Relaxed structures from a DFT study of one Cs atom on free-standing monolayer h-BN with a four-atom hole (one N and its three neighbours)

They can include metastable forms and reference structures, such as a clean host or a free molecule. Learned potentials proposed many of the starting structures, and made any amorphous part.

A slab (B33CsN35, net moment 1 μB), relaxed in r2SCAN+rVV10:
69
Lattice="14.9964 0 0 -7.4982 12.9873 0 0 0 14" pbc="T T F"
N 6.247 2.163 5.945
N 8.739 2.165 5.949
B 5.004 2.89 5.948
B 7.495 2.885 5.935
N 7.494 4.326 5.929
B 6.246 5.047 5.944
B 8.745 5.048 5.946
N 4.998 0.002 6.036
N 10.003 0.007 6.002
B 6.25 0.722 5.984
B 8.752 0.724 5.972
B 11.266 0.743 6.023
N 3.757 2.172 5.984
N 11.22 2.179 5.991
B 9.984 2.891 5.96
B 12.479 2.864 6.043
N 4.996 4.329 5.956
N 9.991 4.332 5.959
N 12.491 4.324 6.028
B -1.254 5.032 6.043
B 11.243 5.048 5.992
B 3.751 5.053 6.001
N -1.25 6.487 6.031
N 1.246 6.488 6.03
N 3.748 6.496 5.999
N 6.244 6.484 5.964
N 8.747 6.485 5.964
N 11.245 6.493 6
B -2.503 7.216 6.019
B -0.002 7.214 6.027
B 2.502 7.221 6.014
B 5.003 7.217 5.989
B 7.496 7.198 5.971
B 9.992 7.212 5.992
N 7.496 8.623 6.002
N -2.509 8.665 6.028
N 0.002 8.661 6.023
N 2.513 8.672 6.015
N 5.007 8.658 6.018
N 9.988 8.655 6.024
B -3.772 9.388 6.039
B -1.254 9.382 6.024
B 1.259 9.386 6.015
B 3.78 9.403 6.018
B 6.276 9.381 6.04
B 8.716 9.372 6.037
N -1.26 10.826 6.021
N 1.268 10.829 6.009
N 3.805 10.854 6.021
B -2.523 11.547 6.042
B 0.005 11.545 6.003
B 2.536 11.56 6.01
B 5.141 11.625 6.045
N 0.001 12.986 5.982
N 12.483 0.045 6.101
B 3.75 0.741 6.073
B -0.034 2.791 6.119
B 2.516 2.881 6.087
N -0.007 4.293 6.065
N 2.5 4.33 6.055
B 1.24 5.034 6.053
N -3.791 10.838 6.061
N 6.283 10.783 6.129
N 8.711 10.778 6.124
B -5.111 11.567 6.1
N 13.697 2.16 6.164
N 1.273 2.237 6.327
N -4.926 12.972 6.28
Cs 7.421 12.944 8.071

A slab (B33CsN35, net moment 1 μB), relaxed in r2SCAN+rVV10:
69
Lattice="14.9964 0 0 -7.4982 12.9873 0 0 0 14" pbc="T T F"
N 4.985 0.009 6.002
N 7.497 0 5.982
N 10.009 0.008 6.003
B 6.243 0.724 5.981
B 8.751 0.724 5.982
B 11.267 0.75 6.016
B 3.727 0.75 6.015
N 3.776 2.181 5.985
N 6.253 2.165 5.966
N 8.741 2.165 5.968
N 11.218 2.181 5.988
B -0.001 2.697 6.014
B 2.513 2.854 6.014
B 5.012 2.894 5.966
B 7.497 2.887 5.958
B 9.983 2.894 5.97
B 12.482 2.854 6.017
N -0.001 4.244 5.997
N 2.499 4.314 5.999
N 5.001 4.334 5.963
N 7.497 4.329 5.95
N 9.993 4.334 5.968
N 12.495 4.314 6.003
B -1.243 5.006 5.996
B 1.241 5.006 5.994
B 3.748 5.045 5.977
B 11.246 5.045 5.981
B 6.248 5.05 5.955
B 8.746 5.05 5.957
N -3.75 6.494 5.982
N -1.247 6.473 5.989
N 1.244 6.473 5.987
N 3.747 6.494 5.977
N 6.245 6.488 5.963
N 8.749 6.488 5.965
B -2.502 7.215 5.986
B -0.001 7.205 5.986
B 2.499 7.214 5.983
B 5.002 7.218 5.976
B 7.497 7.199 5.965
B 9.992 7.218 5.98
N 7.497 8.625 5.984
N -2.517 8.672 5.989
N -0.001 8.658 5.987
N 2.514 8.672 5.987
N 5.011 8.665 5.998
N 9.983 8.665 6.001
B -3.786 9.409 5.996
B -1.26 9.385 5.987
B 1.257 9.385 5.985
B 3.783 9.408 5.994
B 6.282 9.383 6.013
B 8.711 9.383 6.015
N -1.271 10.83 5.989
N 1.269 10.83 5.989
N -3.825 10.866 5.998
N 3.822 10.865 5.997
B -0.001 11.545 5.986
B -5.164 11.639 6.015
B -2.543 11.56 5.996
B 2.541 11.56 5.996
B 5.161 11.638 6.014
N 2.491 0.071 6.092
N 12.503 0.07 6.091
N 1.306 2.123 6.091
N 13.688 2.123 6.092
N 6.312 10.793 6.09
N 8.681 10.794 6.092
Cs 14.993 -0.001 8.05

A slab (B33N35), relaxed in r2SCAN+rVV10:
68
Lattice="14.9964 0 0 -7.4982 12.9873 0 0 0 14" pbc="T T F"
N 4.929 0.022 6.992
N 7.498 0.002 6.995
N 10.067 0.022 7.001
N 2.285 0.293 7.001
N 12.712 0.294 7.008
B 6.224 0.719 6.987
B 8.773 0.719 6.993
B 3.678 0.774 6.99
B 11.318 0.774 7.002
N 1.395 1.833 7.002
N 13.6 1.832 7.009
N 3.784 2.185 6.98
N 6.252 2.162 6.978
N 8.745 2.162 6.987
N 11.213 2.185 6.999
B 0 2.408 7.008
B 2.509 2.8 6.993
B 12.487 2.8 7.007
B 5.018 2.898 6.978
B 7.498 2.883 6.982
B 9.978 2.898 6.993
N 0 4.07 7.012
N 2.483 4.259 6.999
N 4.998 4.334 6.983
N 7.498 4.33 6.985
N 9.999 4.334 6.997
N 12.513 4.258 7.011
B -1.216 4.93 7.015
B 1.216 4.93 7.01
B 3.734 5.032 6.995
B 11.262 5.032 7.007
B 6.245 5.053 6.987
B 8.751 5.053 6.994
N -1.24 6.434 7.02
N 1.24 6.434 7.017
N -3.751 6.494 7.013
N 3.75 6.494 7.005
N 6.244 6.493 6.997
N 8.752 6.493 7.001
B -2.501 7.215 7.018
B 0 7.188 7.021
B 2.5 7.215 7.014
B 5.008 7.239 7.004
B 7.498 7.194 7.002
B 9.988 7.239 7.01
N 7.498 8.619 7.009
N -2.548 8.697 7.019
N 0 8.659 7.022
N 2.547 8.697 7.018
N 5.052 8.709 7.011
N 9.944 8.709 7.014
B -1.274 9.394 7.019
B 1.274 9.394 7.019
B 6.329 9.415 7.011
B 8.668 9.415 7.012
B -3.838 9.471 7.015
B 3.837 9.471 7.015
N -1.307 10.846 7.012
N 1.307 10.846 7.014
N 6.61 10.863 7.012
N 8.387 10.863 7.012
N -3.974 10.953 7.01
N 3.974 10.953 7.013
B 0 11.546 7.007
B -2.622 11.576 7.005
B 2.622 11.576 7.01
B -5.414 11.784 7.008
B 5.414 11.785 7.011
